Relaxed structures from a DFT study of HI adsorbed on bare Mo(110)

They can include metastable forms and reference structures, such as a clean host or a free molecule. Learned potentials proposed many of the starting structures, and made any amorphous part.

A slab (HIMo64), relaxed in r2SCAN+rVV10 with the first 32 atoms held:
66
Lattice="10.8912 0 0 -3.6304 10.2683 0 0 0 24" pbc="T T F"
Mo 0.908 1.284 5
Mo 3.63 1.284 5
Mo 6.353 1.284 5
Mo 9.076 1.284 5
Mo 0 3.851 5
Mo 2.723 3.851 5
Mo 5.446 3.851 5
Mo 8.168 3.851 5
Mo -0.908 6.418 5
Mo 1.815 6.418 5
Mo 4.538 6.418 5
Mo 7.261 6.418 5
Mo -1.815 8.985 5
Mo 0.908 8.985 5
Mo 3.63 8.985 5
Mo 6.353 8.985 5
Mo 0 0 7.223
Mo 2.723 0 7.223
Mo 5.446 0 7.223
Mo 8.168 0 7.223
Mo -0.908 2.567 7.223
Mo 1.815 2.567 7.223
Mo 4.538 2.567 7.223
Mo 7.261 2.567 7.223
Mo -1.815 5.134 7.223
Mo 0.908 5.134 7.223
Mo 3.63 5.134 7.223
Mo 6.353 5.134 7.223
Mo -2.723 7.701 7.223
Mo 0 7.701 7.223
Mo 2.723 7.701 7.223
Mo 5.446 7.701 7.223
Mo 3.631 1.271 9.45
Mo 8.174 3.847 9.446
Mo -0.003 3.854 9.447
Mo 4.536 6.431 9.445
Mo 0.904 1.283 9.451
Mo 6.347 1.286 9.453
Mo 9.078 1.282 9.452
Mo 2.728 3.849 9.461
Mo 5.439 3.85 9.463
Mo -0.908 6.418 9.454
Mo 1.821 6.414 9.455
Mo 7.261 6.414 9.461
Mo -1.816 8.985 9.459
Mo 0.908 8.984 9.452
Mo 3.629 8.986 9.45
Mo 6.352 8.983 9.458
Mo 5.447 0 11.589
Mo 8.169 0.001 11.588
Mo 4.582 2.543 11.637
Mo 1.782 2.553 11.557
Mo 7.282 2.567 11.587
Mo 9.976 2.569 11.595
Mo -1.802 5.129 11.594
Mo 0.885 5.134 11.592
Mo 6.382 5.14 11.558
Mo 3.598 5.159 11.632
Mo -2.723 7.71 11.593
Mo 0.002 7.699 11.589
Mo 2.723 7.701 11.587
Mo 5.444 7.711 11.584
Mo -3.628 10.266 11.59
Mo -0.906 10.261 11.589
I 3.881 3.812 14.074
H 5.333 4.287 14.833

A slab (HIMo64), relaxed in r2SCAN+rVV10 with the first 32 atoms held:
66
Lattice="10.8912 0 0 -3.6304 10.2683 0 0 0 24" pbc="T T F"
Mo 0.908 1.284 5
Mo 3.63 1.284 5
Mo 6.353 1.284 5
Mo 9.076 1.284 5
Mo 0 3.851 5
Mo 2.723 3.851 5
Mo 5.446 3.851 5
Mo 8.168 3.851 5
Mo -0.908 6.418 5
Mo 1.815 6.418 5
Mo 4.538 6.418 5
Mo 7.261 6.418 5
Mo -1.815 8.985 5
Mo 0.908 8.985 5
Mo 3.63 8.985 5
Mo 6.353 8.985 5
Mo 0 0 7.223
Mo 2.723 0 7.223
Mo 5.446 0 7.223
Mo 8.168 0 7.223
Mo -0.908 2.567 7.223
Mo 1.815 2.567 7.223
Mo 4.538 2.567 7.223
Mo 7.261 2.567 7.223
Mo -1.815 5.134 7.223
Mo 0.908 5.134 7.223
Mo 3.63 5.134 7.223
Mo 6.353 5.134 7.223
Mo -2.723 7.701 7.223
Mo 0 7.701 7.223
Mo 2.723 7.701 7.223
Mo 5.446 7.701 7.223
Mo 3.636 1.28 9.446
Mo -0.014 3.848 9.445
Mo 4.549 6.421 9.45
Mo 0.904 8.986 9.447
Mo 0.911 1.284 9.461
Mo 6.355 1.282 9.452
Mo 9.077 1.285 9.458
Mo 2.721 3.856 9.464
Mo 5.441 3.855 9.453
Mo 8.166 3.851 9.45
Mo -0.903 6.413 9.455
Mo 1.818 6.414 9.461
Mo 7.261 6.417 9.452
Mo -1.816 8.985 9.454
Mo 3.629 8.988 9.451
Mo 6.353 8.985 9.459
Mo 5.441 0.006 11.596
Mo 1.819 2.538 11.557
Mo 4.545 2.547 11.587
Mo 7.259 2.566 11.588
Mo 9.974 2.565 11.584
Mo -1.814 5.134 11.587
Mo 3.667 5.1 11.636
Mo 6.353 5.132 11.589
Mo 0.872 5.156 11.632
Mo -2.72 7.7 11.589
Mo -0.008 7.722 11.592
Mo 2.725 7.737 11.557
Mo 5.453 7.702 11.589
Mo -0.899 10.258 11.594
Mo 4.541 10.267 11.59
Mo 7.252 10.265 11.593
I 2.237 5.335 14.075
H 2.273 3.81 14.836

A slab (HIMo64), relaxed in r2SCAN+rVV10 with the first 32 atoms held:
66
Lattice="10.8912 0 0 -3.6304 10.2683 0 0 0 24" pbc="T T F"
Mo 0.908 1.284 5
Mo 3.63 1.284 5
Mo 6.353 1.284 5
Mo 9.076 1.284 5
Mo 0 3.851 5
Mo 2.723 3.851 5
Mo 5.446 3.851 5
Mo 8.168 3.851 5
Mo -0.908 6.418 5
Mo 1.815 6.418 5
Mo 4.538 6.418 5
Mo 7.261 6.418 5
Mo -1.815 8.985 5
Mo 0.908 8.985 5
Mo 3.63 8.985 5
Mo 6.353 8.985 5
Mo 0 0 7.223
Mo 2.723 0 7.223
Mo 5.446 0 7.223
Mo 8.168 0 7.223
Mo -0.908 2.567 7.223
Mo 1.815 2.567 7.223
Mo 4.538 2.567 7.223
Mo 7.261 2.567 7.223
Mo -1.815 5.134 7.223
Mo 0.908 5.134 7.223
Mo 3.63 5.134 7.223
Mo 6.353 5.134 7.223
Mo -2.723 7.701 7.223
Mo 0 7.701 7.223
Mo 2.723 7.701 7.223
Mo 5.446 7.701 7.223
Mo 3.634 1.282 9.447
Mo -0.011 3.847 9.45
Mo 4.552 6.42 9.445
Mo 0.902 8.989 9.446
Mo 0.909 1.28 9.451
Mo 6.354 1.283 9.454
Mo 9.077 1.283 9.459
Mo 2.72 3.854 9.461
Mo 5.441 3.855 9.455
Mo 8.168 3.851 9.452
Mo -0.903 6.413 9.453
Mo 1.817 6.412 9.464
Mo 7.263 6.417 9.45
Mo -1.817 8.986 9.452
Mo 3.627 8.984 9.46
Mo 6.352 8.983 9.458
Mo 5.437 0.01 11.594
Mo 8.177 0.003 11.593
Mo 10.888 0.001 11.59
Mo 1.813 2.531 11.557
Mo 4.545 2.546 11.592
Mo 7.258 2.568 11.589
Mo 9.976 2.566 11.589
Mo -1.815 5.136 11.589
Mo 3.666 5.112 11.632
Mo 6.353 5.134 11.587
Mo 0.871 5.168 11.636
Mo -2.722 7.702 11.588
Mo -0.007 7.721 11.587
Mo 2.719 7.73 11.557
Mo 5.455 7.703 11.584
Mo -0.903 10.262 11.596
I 2.3 4.937 14.074
H 2.263 6.462 14.835

A slab (HIMo64), relaxed in r2SCAN+rVV10 with the first 32 atoms held:
66
Lattice="10.8912 0 0 -3.6304 10.2683 0 0 0 24" pbc="T T F"
Mo 0.908 1.284 5
Mo 3.63 1.284 5
Mo 6.353 1.284 5
Mo 9.076 1.284 5
Mo 0 3.851 5
Mo 2.723 3.851 5
Mo 5.446 3.851 5
Mo 8.168 3.851 5
Mo -0.908 6.418 5
Mo 1.815 6.418 5
Mo 4.538 6.418 5
Mo 7.261 6.418 5
Mo -1.815 8.985 5
Mo 0.908 8.985 5
Mo 3.63 8.985 5
Mo 6.353 8.985 5
Mo 0 0 7.223
Mo 2.723 0 7.223
Mo 5.446 0 7.223
Mo 8.168 0 7.223
Mo -0.908 2.567 7.223
Mo 1.815 2.567 7.223
Mo 4.538 2.567 7.223
Mo 7.261 2.567 7.223
Mo -1.815 5.134 7.223
Mo 0.908 5.134 7.223
Mo 3.63 5.134 7.223
Mo 6.353 5.134 7.223
Mo -2.723 7.701 7.223
Mo 0 7.701 7.223
Mo 2.723 7.701 7.223
Mo 5.446 7.701 7.223
Mo 3.612 1.268 9.426
Mo 0.006 3.849 9.444
Mo 5.447 3.849 9.45
Mo 7.269 6.44 9.426
Mo 3.634 8.98 9.444
Mo 0.907 1.285 9.453
Mo 6.348 1.292 9.466
Mo 9.068 1.289 9.461
Mo 2.727 3.85 9.461
Mo 8.159 3.853 9.466
Mo -0.905 6.414 9.457
Mo 1.822 6.412 9.459
Mo 4.54 6.414 9.461
Mo -1.815 8.984 9.456
Mo 0.911 8.983 9.457
Mo 6.352 8.984 9.453
Mo -0.901 2.565 11.611
Mo 1.802 2.561 11.589
Mo 4.51 2.552 11.582
Mo -1.81 5.141 11.574
Mo 0.91 5.116 11.59
Mo 3.584 5.166 11.621
Mo 6.358 5.166 11.583
Mo -2.716 7.7 11.585
Mo -0.001 7.701 11.587
Mo 2.74 7.705 11.59
Mo 5.447 7.715 11.589
Mo -3.601 10.247 11.581
Mo -0.905 10.262 11.585
Mo 1.809 10.261 11.574
Mo 4.542 10.262 11.611
Mo 7.286 2.549 11.665
H 8.569 1.641 12.75
I 5.73 3.65 13.88

A slab (HIMo64), relaxed in rev-vdW-DF2 with the first 32 atoms held:
66
Lattice="10.9054 0 0 -3.6351 10.2817 0 0 0 24.0312" pbc="T T F"
Mo 0.909 1.286 5.007
Mo 3.635 1.286 5.007
Mo 6.361 1.286 5.007
Mo 9.088 1.286 5.007
Mo 0 3.856 5.007
Mo 2.727 3.856 5.007
Mo 5.453 3.856 5.007
Mo 8.179 3.856 5.007
Mo -0.909 6.426 5.007
Mo 1.817 6.426 5.007
Mo 4.544 6.426 5.007
Mo 7.27 6.426 5.007
Mo -1.817 8.997 5.007
Mo 0.909 8.997 5.007
Mo 3.635 8.997 5.007
Mo 6.361 8.997 5.007
Mo 0 0 7.232
Mo 2.727 0 7.232
Mo 5.453 0 7.232
Mo 8.179 0 7.232
Mo -0.909 2.57 7.232
Mo 1.817 2.57 7.232
Mo 4.544 2.57 7.232
Mo 7.27 2.57 7.232
Mo -1.817 5.141 7.232
Mo 0.909 5.141 7.232
Mo 3.635 5.141 7.232
Mo 6.361 5.141 7.232
Mo -2.727 7.711 7.232
Mo 0 7.711 7.232
Mo 2.727 7.711 7.232
Mo 5.453 7.711 7.232
Mo 0.904 1.284 9.459
Mo 3.635 1.274 9.461
Mo 6.355 1.288 9.464
Mo 9.09 1.284 9.463
Mo -0.003 3.858 9.459
Mo 2.732 3.854 9.472
Mo 5.445 3.856 9.475
Mo 8.184 3.852 9.457
Mo -0.91 6.426 9.464
Mo 1.824 6.422 9.466
Mo 4.542 6.44 9.455
Mo 7.271 6.423 9.47
Mo -1.818 8.998 9.469
Mo 0.91 8.996 9.463
Mo 3.634 8.998 9.461
Mo 6.36 8.993 9.468
Mo 8.179 0.002 11.6
Mo 4.59 2.544 11.648
Mo 1.784 2.553 11.569
Mo 7.29 2.572 11.601
Mo 9.988 2.572 11.609
Mo -1.804 5.136 11.607
Mo 0.885 5.141 11.606
Mo 6.388 5.149 11.57
Mo 3.603 5.168 11.641
Mo -2.726 7.719 11.605
Mo 0.002 7.709 11.602
Mo 2.727 7.711 11.601
Mo 5.452 7.72 11.598
Mo -3.633 10.279 11.602
Mo -0.909 10.274 11.603
Mo 1.818 10.28 11.603
I 3.822 3.791 14.084
H 5.272 4.275 14.901

A slab (HIMo64), relaxed in vdW-DF2 with the first 32 atoms held:
66
Lattice="11.1831 0 0 -3.7277 10.5435 0 0 0 24.6432" pbc="T T F"
Mo 0.932 1.318 5.134
Mo 3.727 1.318 5.134
Mo 6.523 1.318 5.134
Mo 9.319 1.318 5.134
Mo 0 3.954 5.134
Mo 2.796 3.954 5.134
Mo 5.592 3.954 5.134
Mo 8.387 3.954 5.134
Mo -0.932 6.59 5.134
Mo 1.864 6.59 5.134
Mo 4.66 6.59 5.134
Mo 7.456 6.59 5.134
Mo -1.864 9.226 5.134
Mo 0.932 9.226 5.134
Mo 3.727 9.226 5.134
Mo 6.523 9.226 5.134
Mo 0 0 7.417
Mo 2.796 0 7.417
Mo 5.592 0 7.417
Mo 8.387 0 7.417
Mo -0.932 2.636 7.417
Mo 1.864 2.636 7.417
Mo 4.66 2.636 7.417
Mo 7.456 2.636 7.417
Mo -1.864 5.272 7.417
Mo 0.932 5.272 7.417
Mo 3.727 5.272 7.417
Mo 6.523 5.272 7.417
Mo -2.796 7.907 7.417
Mo 0 7.907 7.417
Mo 2.796 7.907 7.417
Mo 5.592 7.907 7.417
Mo 0.927 1.316 9.703
Mo 3.729 1.311 9.711
Mo 6.516 1.323 9.709
Mo 9.321 1.316 9.707
Mo 8.393 3.949 9.7
Mo -0.004 3.957 9.702
Mo 2.802 3.954 9.719
Mo 5.582 3.953 9.722
Mo -0.933 6.59 9.708
Mo 1.872 6.584 9.712
Mo 4.657 6.601 9.703
Mo 7.457 6.587 9.713
Mo -1.863 9.229 9.714
Mo 0.933 9.225 9.708
Mo 3.726 9.227 9.707
Mo 6.522 9.221 9.713
Mo 5.59 0 11.9
Mo 8.386 0.001 11.897
Mo 1.822 2.611 11.861
Mo 4.707 2.609 11.949
Mo 7.474 2.637 11.894
Mo 10.243 2.636 11.905
Mo -1.85 5.268 11.903
Mo 0.906 5.272 11.899
Mo 3.693 5.299 11.946
Mo 6.557 5.289 11.861
Mo -2.793 7.919 11.903
Mo 0.003 7.905 11.899
Mo 2.8 7.905 11.898
Mo 5.593 7.917 11.896
Mo -0.936 10.537 11.901
Mo 7.455 10.538 11.901
I 3.902 3.899 14.585
H 5.304 4.342 15.489

A slab (HIMo64), relaxed in RPBE with the first 32 atoms held:
66
Lattice="10.9969 0 0 -3.6656 10.3679 0 0 0 24.2328" pbc="T T F"
Mo 0.917 1.297 5.049
Mo 3.665 1.297 5.049
Mo 6.415 1.297 5.049
Mo 9.164 1.297 5.049
Mo 0 3.888 5.049
Mo 2.749 3.888 5.049
Mo 5.499 3.888 5.049
Mo 8.247 3.888 5.049
Mo -0.917 6.48 5.049
Mo 1.833 6.48 5.049
Mo 4.582 6.48 5.049
Mo 7.331 6.48 5.049
Mo -1.833 9.072 5.049
Mo 0.917 9.072 5.049
Mo 3.665 9.072 5.049
Mo 6.415 9.072 5.049
Mo 0 0 7.293
Mo 2.749 0 7.293
Mo 5.499 0 7.293
Mo 8.247 0 7.293
Mo -0.917 2.592 7.293
Mo 1.833 2.592 7.293
Mo 4.582 2.592 7.293
Mo 7.331 2.592 7.293
Mo -1.833 5.184 7.293
Mo 0.917 5.184 7.293
Mo 3.665 5.184 7.293
Mo 6.415 5.184 7.293
Mo -2.749 7.776 7.293
Mo 0 7.776 7.293
Mo 2.749 7.776 7.293
Mo 5.499 7.776 7.293
Mo 0.911 1.294 9.541
Mo 3.665 1.286 9.546
Mo 6.407 1.3 9.549
Mo 9.165 1.295 9.545
Mo -0.003 3.89 9.541
Mo 8.253 3.884 9.539
Mo -0.916 6.48 9.547
Mo 4.58 6.493 9.539
Mo 0.917 9.071 9.546
Mo 3.664 9.074 9.544
Mo 2.755 3.886 9.555
Mo 5.49 3.889 9.559
Mo 1.841 6.475 9.551
Mo 7.333 6.477 9.552
Mo -1.833 9.073 9.552
Mo 6.413 9.069 9.55
Mo 5.499 -0.001 11.697
Mo 8.248 0.001 11.693
Mo 1.798 2.573 11.661
Mo 7.348 2.593 11.693
Mo 10.073 2.594 11.701
Mo -1.82 5.179 11.699
Mo 0.893 5.184 11.699
Mo 3.637 5.205 11.745
Mo 6.442 5.194 11.663
Mo -2.747 7.785 11.697
Mo 0.002 7.773 11.695
Mo 2.75 7.775 11.695
Mo 5.497 7.784 11.691
Mo -3.665 10.366 11.695
Mo -0.916 10.361 11.696
Mo 4.624 2.571 11.752
I 3.831 3.82 14.245
H 5.223 4.276 15.161

A slab (HIMo64), relaxed in rev-vdW-DF2 with the first 32 atoms held:
66
Lattice="10.9054 0 0 -3.6351 10.2817 0 0 0 24.0312" pbc="T T F"
Mo 0.909 1.286 5.007
Mo 3.635 1.286 5.007
Mo 6.361 1.286 5.007
Mo 9.088 1.286 5.007
Mo 0 3.856 5.007
Mo 2.727 3.856 5.007
Mo 5.453 3.856 5.007
Mo 8.179 3.856 5.007
Mo -0.909 6.426 5.007
Mo 1.817 6.426 5.007
Mo 4.544 6.426 5.007
Mo 7.27 6.426 5.007
Mo -1.817 8.997 5.007
Mo 0.909 8.997 5.007
Mo 3.635 8.997 5.007
Mo 6.361 8.997 5.007
Mo 0 0 7.232
Mo 2.727 0 7.232
Mo 5.453 0 7.232
Mo 8.179 0 7.232
Mo -0.909 2.57 7.232
Mo 1.817 2.57 7.232
Mo 4.544 2.57 7.232
Mo 7.27 2.57 7.232
Mo -1.817 5.141 7.232
Mo 0.909 5.141 7.232
Mo 3.635 5.141 7.232
Mo 6.361 5.141 7.232
Mo -2.727 7.711 7.232
Mo 0 7.711 7.232
Mo 2.727 7.711 7.232
Mo 5.453 7.711 7.232
Mo 2.711 3.844 9.441
Mo 6.368 9.015 9.441
Mo 0.908 1.286 9.468
Mo 3.637 1.287 9.467
Mo 6.36 1.291 9.454
Mo 9.085 1.286 9.464
Mo -0.002 3.857 9.464
Mo 5.448 3.861 9.477
Mo 8.174 3.859 9.465
Mo -0.915 6.425 9.454
Mo 1.826 6.421 9.469
Mo 4.55 6.422 9.464
Mo 7.263 6.428 9.477
Mo -1.819 8.994 9.467
Mo 0.912 8.994 9.469
Mo 3.643 8.991 9.469
Mo 2.692 0.024 11.597
Mo 5.441 0.01 11.627
Mo 10.898 0.007 11.601
Mo 4.54 2.549 11.593
Mo 1.808 2.574 11.601
Mo 7.257 2.561 11.601
Mo 9.991 2.574 11.598
Mo 0.916 5.138 11.594
Mo 3.608 5.141 11.61
Mo -1.813 5.156 11.601
Mo -2.708 7.722 11.593
Mo -0.013 7.718 11.627
Mo 2.7 7.729 11.62
Mo 5.444 7.737 11.61
Mo 4.548 10.276 11.594
Mo 6.428 5.093 11.651
H 1.435 8.624 12.757
I 5.004 6.1 13.906

A slab (HIMo64), relaxed in vdW-DF2 with the first 32 atoms held:
66
Lattice="11.1831 0 0 -3.7277 10.5435 0 0 0 24.6432" pbc="T T F"
Mo 0.932 1.318 5.134
Mo 3.727 1.318 5.134
Mo 6.523 1.318 5.134
Mo 9.319 1.318 5.134
Mo 0 3.954 5.134
Mo 2.796 3.954 5.134
Mo 5.592 3.954 5.134
Mo 8.387 3.954 5.134
Mo -0.932 6.59 5.134
Mo 1.864 6.59 5.134
Mo 4.66 6.59 5.134
Mo 7.456 6.59 5.134
Mo -1.864 9.226 5.134
Mo 0.932 9.226 5.134
Mo 3.727 9.226 5.134
Mo 6.523 9.226 5.134
Mo 0 0 7.417
Mo 2.796 0 7.417
Mo 5.592 0 7.417
Mo 8.387 0 7.417
Mo -0.932 2.636 7.417
Mo 1.864 2.636 7.417
Mo 4.66 2.636 7.417
Mo 7.456 2.636 7.417
Mo -1.864 5.272 7.417
Mo 0.932 5.272 7.417
Mo 3.727 5.272 7.417
Mo 6.523 5.272 7.417
Mo -2.796 7.907 7.417
Mo 0 7.907 7.417
Mo 2.796 7.907 7.417
Mo 5.592 7.907 7.417
Mo 0.931 1.319 9.711
Mo 3.729 1.32 9.712
Mo 6.522 1.324 9.699
Mo 9.317 1.318 9.707
Mo 2.781 3.947 9.691
Mo -0.001 3.955 9.707
Mo 5.587 3.961 9.723
Mo 8.383 3.957 9.706
Mo -0.938 6.589 9.699
Mo 1.872 6.584 9.711
Mo 4.667 6.584 9.717
Mo 7.447 6.591 9.723
Mo -1.866 9.223 9.712
Mo 0.933 9.225 9.711
Mo 3.735 9.22 9.711
Mo 6.525 9.241 9.691
Mo 2.75 0.032 11.894
Mo 5.578 0.013 11.926
Mo 11.179 0.007 11.901
Mo 1.855 2.637 11.901
Mo 4.653 2.606 11.884
Mo 7.444 2.626 11.898
Mo 10.241 2.643 11.894
Mo 6.603 5.215 11.946
Mo -1.859 5.286 11.898
Mo 0.944 5.267 11.889
Mo 3.689 5.282 11.92
Mo -2.77 7.924 11.884
Mo -0.017 7.916 11.926
Mo 2.771 7.925 11.904
Mo 5.569 7.94 11.919
Mo 4.668 10.534 11.889
H 1.491 8.83 13.045
I 5.201 6.207 14.345

A slab (HIMo64), relaxed in RPBE with the first 32 atoms held:
66
Lattice="10.9969 0 0 -3.6656 10.3679 0 0 0 24.2328" pbc="T T F"
Mo 0.917 1.297 5.049
Mo 3.665 1.297 5.049
Mo 6.415 1.297 5.049
Mo 9.164 1.297 5.049
Mo 0 3.888 5.049
Mo 2.749 3.888 5.049
Mo 5.499 3.888 5.049
Mo 8.247 3.888 5.049
Mo -0.917 6.48 5.049
Mo 1.833 6.48 5.049
Mo 4.582 6.48 5.049
Mo 7.331 6.48 5.049
Mo -1.833 9.072 5.049
Mo 0.917 9.072 5.049
Mo 3.665 9.072 5.049
Mo 6.415 9.072 5.049
Mo 0 0 7.293
Mo 2.749 0 7.293
Mo 5.499 0 7.293
Mo 8.247 0 7.293
Mo -0.917 2.592 7.293
Mo 1.833 2.592 7.293
Mo 4.582 2.592 7.293
Mo 7.331 2.592 7.293
Mo -1.833 5.184 7.293
Mo 0.917 5.184 7.293
Mo 3.665 5.184 7.293
Mo 6.415 5.184 7.293
Mo -2.749 7.776 7.293
Mo 0 7.776 7.293
Mo 2.749 7.776 7.293
Mo 5.499 7.776 7.293
Mo 0.916 1.296 9.55
Mo 3.668 1.297 9.55
Mo 6.414 1.302 9.536
Mo 9.162 1.296 9.546
Mo -0.001 3.889 9.546
Mo 2.734 3.876 9.524
Mo 8.242 3.892 9.549
Mo -0.922 6.478 9.536
Mo 4.588 6.476 9.549
Mo -1.833 9.069 9.55
Mo 6.421 9.09 9.524
Mo 5.494 3.893 9.559
Mo 1.841 6.474 9.551
Mo 7.325 6.482 9.559
Mo 0.921 9.069 9.551
Mo 3.674 9.066 9.551
Mo 2.715 0.024 11.69
Mo 5.487 0.006 11.72
Mo 10.991 0.007 11.693
Mo 1.824 2.595 11.693
Mo 4.579 2.568 11.686
Mo 7.318 2.583 11.694
Mo 10.076 2.595 11.691
Mo 6.479 5.139 11.749
Mo -1.829 5.199 11.694
Mo 0.927 5.181 11.687
Mo 3.641 5.188 11.709
Mo -2.728 7.786 11.686
Mo -0.01 7.785 11.72
Mo 2.722 7.795 11.718
Mo 5.486 7.797 11.709
Mo 4.588 10.359 11.687
H 1.455 8.691 12.85
I 5.055 6.145 14.045
